Relaxed structures: Fm-3m ThN(100) on P4/nmm BaHfN2(001)

5 cells of ThN(100) on 4 of BaHfN2(001), with [031] along [100]; the film is strained by +1.1% and +1.1% in the plane and −0.5% along its normal. The learned potential PET-MAD placed the film on the substrate, for up to three pairs of terminations. DFT then relaxed up to 6 Å on each side of the interface, with the rest of the substrate held and the rest of the film rigid, and the same atoms of each slab alone.

The interface (24 Ba, 24 Hf, 73 N and 25 Th atoms), relaxed in r2SCAN+rVV10:
146
Lattice="8.2456 0 0 0 8.2456 0 0 0 50.4" pbc="T T F"
Ba 0.004 2.057 7.565
Ba 4.127 2.057 7.565
Ba 0.004 6.18 7.565
Ba 4.127 6.18 7.565
N 2.055 4.116 7.913
N 6.177 4.116 7.913
N 2.055 8.239 7.913
N 6.177 8.239 7.913
Hf 2.061 4.12 9.877
Hf 6.183 4.12 9.877
Hf 2.061 8.243 9.877
Hf 6.183 8.243 9.877
N 2.062 2.059 10.6
N 6.185 2.059 10.6
N 0 4.122 10.598
N 4.123 4.122 10.598
N 2.062 6.182 10.6
N 6.185 6.182 10.6
N 0 8.244 10.598
N 4.123 8.244 10.598
Hf 0.001 2.061 11.309
Hf 4.124 2.061 11.309
Hf 0.001 6.183 11.309
Hf 4.124 6.183 11.309
N 0 2.061 13.288
N 4.123 2.061 13.288
N 0 6.184 13.288
N 4.123 6.184 13.288
Ba 2.061 0 13.505
Ba 6.184 0 13.505
Ba 2.061 4.123 13.505
Ba 6.184 4.123 13.505
Ba 0 2.061 16.037
Ba 4.123 2.061 16.037
Ba 0 6.184 16.037
Ba 4.123 6.184 16.037
N 2.061 0 16.255
N 6.184 0 16.255
N 2.061 4.123 16.255
N 6.184 4.123 16.255
Hf 2.061 0 18.235
Hf 6.184 0 18.235
Hf 2.061 4.123 18.235
Hf 6.184 4.123 18.235
N 0 0 18.949
N 4.123 0 18.949
N 2.061 2.061 18.949
N 6.184 2.061 18.949
N 0 4.123 18.949
N 4.123 4.123 18.949
N 2.061 6.184 18.949
N 6.184 6.184 18.949
Hf 0 2.061 19.664
Hf 4.123 2.061 19.664
Hf 0 6.184 19.664
Hf 4.123 6.184 19.664
N 0 2.061 21.644
N 4.123 2.061 21.644
N 0 6.184 21.644
N 4.123 6.184 21.644
Ba 2.061 0 21.861
Ba 6.184 0 21.861
Ba 2.061 4.123 21.861
Ba 6.184 4.123 21.861
Ba 0 2.061 24.393
Ba 4.123 2.061 24.393
Ba 0 6.184 24.393
Ba 4.123 6.184 24.393
N 2.061 0 24.61
N 6.184 0 24.61
N 2.061 4.123 24.61
N 6.184 4.123 24.61
Hf 2.08 0.007 26.587
Hf 2.084 4.126 26.581
Hf 6.189 4.122 26.572
Hf 6.185 8.24 26.584
N 0.016 4.132 27.233
N 0.01 0.014 27.279
N 2.107 2.071 27.336
N 6.195 2.055 27.298
N 4.141 4.105 27.328
N 2.09 6.194 27.302
N 6.18 6.175 27.278
N 4.131 8.238 27.371
Hf 0.034 2.109 27.976
Hf 4.123 6.14 28.047
Hf 8.237 6.204 27.985
Hf 4.183 2.042 28.069
N 0.026 2.249 29.931
N 8.092 6.312 29.928
N 3.963 5.996 30.029
N 4.281 2.019 30.077
Ba 6.204 4.284 30.113
Ba 2.244 8.027 30.118
Ba 6.488 0.24 30.15
Ba 2.124 3.871 30.154
Th 4.812 1.953 32.795
N 2.511 2.935 32.932
N 5.889 4.334 32.884
Th 3.469 5.45 32.894
N 7.315 1.032 32.959
Th 0.045 3.409 32.988
N 1.047 6.076 33.049
Th 6.915 6.795 33.022
N 4.053 7.831 32.976
Th 1.647 0.345 33.226
N 5 1.961 35.428
N 3.388 5.266 35.435
Th 7.452 1.116 35.517
Th 2.554 2.804 35.505
N 0.061 3.594 35.471
Th 5.845 4.413 35.475
Th 0.921 6.038 35.549
N 6.679 6.888 35.487
Th 4.234 7.733 35.524
N 1.751 0.285 35.588
Th 1.729 0.297 38.062
N 7.501 1.122 38.062
Th 5.027 1.946 38.062
N 2.554 2.771 38.062
Th 0.08 3.596 38.062
N 5.852 4.42 38.062
Th 3.378 5.245 38.062
N 0.905 6.069 38.062
Th 6.676 6.894 38.062
N 4.203 7.718 38.062
Th 7.505 1.117 40.55
Th 2.558 2.766 40.55
Th 5.856 4.415 40.55
Th 0.909 6.064 40.55
Th 4.207 7.713 40.55
N 1.733 0.297 40.69
N 5.031 1.947 40.69
N 0.084 3.596 40.69
N 3.382 5.245 40.69
N 6.68 6.894 40.69
Th 1.736 0.289 43.047
N 7.508 1.126 42.984
Th 5.034 1.938 43.047
N 2.561 2.775 42.984
Th 0.087 3.587 43.047
N 5.859 4.424 42.984
Th 3.385 5.236 43.047
N 0.912 6.073 42.984
Th 6.683 6.885 43.047
N 4.21 7.722 42.984

The strained slab of Fm-3m ThN(100) alone (25 N and 25 Th atoms), relaxed in r2SCAN+rVV10:
50
Lattice="8.2456 0 0 0 8.2456 0 0 0 23.04" pbc="T T F"
N 7.609 1.112 6.416
N 2.662 2.762 6.417
N 5.959 4.41 6.416
N 1.012 6.06 6.417
N 4.31 7.709 6.418
Th 1.836 0.284 6.478
Th 5.135 1.933 6.479
Th 0.186 3.582 6.479
Th 3.485 5.231 6.478
Th 6.783 6.88 6.479
N 1.836 0.281 8.906
N 5.134 1.93 8.906
N 0.187 3.58 8.907
N 3.485 5.229 8.906
N 6.783 6.878 8.906
Th 7.608 1.108 8.992
Th 2.661 2.757 8.992
Th 5.959 4.406 8.992
Th 1.012 6.055 8.992
Th 4.31 7.704 8.992
Th 1.837 0.281 11.52
N 7.609 1.106 11.52
Th 5.135 1.93 11.52
N 2.661 2.755 11.52
Th 0.188 3.579 11.52
N 5.959 4.404 11.52
Th 3.486 5.229 11.52
N 1.012 6.053 11.52
Th 6.784 6.878 11.52
N 4.31 7.702 11.52
Th 7.613 1.101 14.007
Th 2.666 2.75 14.007
Th 5.964 4.399 14.007
Th 1.016 6.048 14.007
Th 4.315 7.697 14.007
N 1.84 0.281 14.148
N 5.138 1.93 14.148
N 0.191 3.579 14.148
N 3.489 5.229 14.148
N 6.788 6.878 14.148
N 7.615 1.11 16.441
N 2.668 2.759 16.441
N 5.966 4.408 16.441
N 1.019 6.057 16.441
N 4.317 7.706 16.441
Th 1.843 0.273 16.505
Th 5.141 1.922 16.505
Th 0.194 3.571 16.505
Th 3.492 5.22 16.505
Th 6.79 6.869 16.505
